Relaxed structures from a DFT study of gaseous IrF3(NH2); name: amidotrifluoroiridium

They can include metastable forms and fragments. An ion may have rearranged or come apart. Learned potentials proposed many of the starting structures.

The neutral form of IrF3(NH2) (3 F, 2 H, 1 Ir and 1 N atoms, quartet), relaxed in ωB97X-D3(BJ):
7
pbc="F F F"
Ir -0.566 0.343 -0.283
F -2.047 1.231 -1.024
F -1.582 -0.305 1.116
F 0.541 0.938 -1.635
N 0.931 -0.562 0.465
H 1.852 -0.534 0.049
H 0.87 -1.111 1.312

The cation of IrF3(NH2) (3 F, 2 H, 1 Ir and 1 N atoms, charge +1, triplet), relaxed in ωB97X-D3(BJ):
7
pbc="F F F"
Ir -0.616 0.302 -0.282
F -2.113 1.027 -0.982
F -1.561 -0.823 0.795
F 0.47 1.357 -1.294
N 0.962 -0.467 0.446
H 0.951 -1.21 1.155
H 1.908 -0.186 0.163

The anion of IrF3(NH2) (3 F, 2 H, 1 Ir and 1 N atoms, charge -1, triplet), relaxed in ωB97X-D3(BJ):
7
pbc="F F F"
Ir 0.479 -0.228 0.447
F -0.928 -0.823 1.634
F 1.872 0.37 -0.756
F 1.839 -0.879 1.715
N -0.835 0.399 -0.779
H -0.601 0.843 -1.654
H -1.827 0.317 -0.607
